Relaxed structures: Al0.375Ga0.625As/In0.0625Al0.9375As0.6875P0.3125 on GaAs(001)

Each layer is strained to the substrate's lattice, and an alloy is one quasirandom cell.

A superlattice of the two layers (Al31As39Ga15In2P9), relaxed in r2SCAN:
96
Lattice="7.9917 0 0 0 7.9917 0 0 0 33.7875" pbc="T T T"
Ga 0.014 4.001 0.655
Ga 3.987 4.044 0.729
Ga 3.996 7.943 0.707
Al 0.005 7.982 0.653
As 1.982 4 2.119
As 6.013 4 2.099
As 1.985 7.985 2.102
As 6.011 7.984 2.097
Al 1.997 1.992 3.519
Al 5.997 1.996 3.511
Ga 1.986 5.995 3.527
Ga 6.007 5.992 3.521
As 3.999 1.996 4.929
As 7.991 1.995 4.935
As 3.998 5.996 4.933
As -0.001 5.995 4.958
Al -0.001 0.004 6.361
Al 3.997 0.002 6.358
Al 0 3.99 6.356
Ga 3.996 3.997 6.353
As 1.997 0 7.771
As 5.995 0 7.771
As 1.997 3.995 7.773
As 5.995 3.995 7.773
Ga 1.997 1.997 9.196
Ga 5.994 1.997 9.193
Ga 1.996 5.993 9.193
Ga 5.995 5.994 9.191
As 3.997 1.991 10.602
As 7.989 1.994 10.619
As 3.997 6.001 10.601
As 7.989 5.995 10.616
Ga 3.999 3.998 11.995
Ga 7.986 3.998 12.032
Ga 3.995 7.99 12.029
Al 7.988 7.988 12.04
As 2.02 3.989 13.419
As 5.967 3.989 13.439
As 1.999 0.004 13.453
As 5.987 0.005 13.459
Ga 2.023 5.977 14.841
Al 2.019 2.012 14.86
Al 5.964 2.003 14.879
Ga 5.958 5.986 14.861
As 0.005 2.091 16.227
As 0.005 5.904 16.207
As 3.981 1.989 16.333
As 3.98 6.001 16.329
Al 0.007 4.007 17.721
Al 3.986 3.996 17.745
In 0.039 7.979 17.745
Al 3.947 -0.001 17.78
As 6.004 4.01 19.148
As 1.986 4.009 19.173
P 2.08 7.984 19.24
As 5.907 7.984 19.228
Al 1.969 1.963 20.557
Al 6.028 2.015 20.573
Al 2.009 6.033 20.595
Al 5.987 5.983 20.612
P 0.001 1.985 21.922
As 3.998 1.997 21.938
P 0.001 6.01 21.922
P 3.999 6.001 21.937
Al 0.004 4 23.235
Al 3.994 4.041 23.27
Al 4.039 7.953 23.315
Al 7.95 7.99 23.281
As 2.001 4.003 24.66
As 5.992 4.003 24.663
As 1.992 7.987 24.676
P 6 7.986 24.676
Al 5.976 1.96 26.043
Al 2.016 2.008 26.074
Al 2.01 5.987 26.083
Al 5.982 6.033 26.052
As 7.986 2.075 27.431
As 7.985 5.916 27.431
As 4 1.978 27.519
As 4 6.014 27.52
Al 4.006 3.995 28.923
Al 7.984 4.002 28.918
Al 3.955 0 28.987
In 0.039 7.985 28.977
As 1.996 4.002 30.338
As 6 4.004 30.356
P 2.093 7.984 30.453
As 5.901 7.984 30.456
Al 1.977 1.979 31.747
Al 6.027 2.019 31.792
Al 2.018 6.009 31.78
Al 5.984 5.972 31.825
P 0.017 1.993 33.111
As 3.99 2.013 33.146
P 0.015 5.994 33.104
P 3.99 5.978 33.14
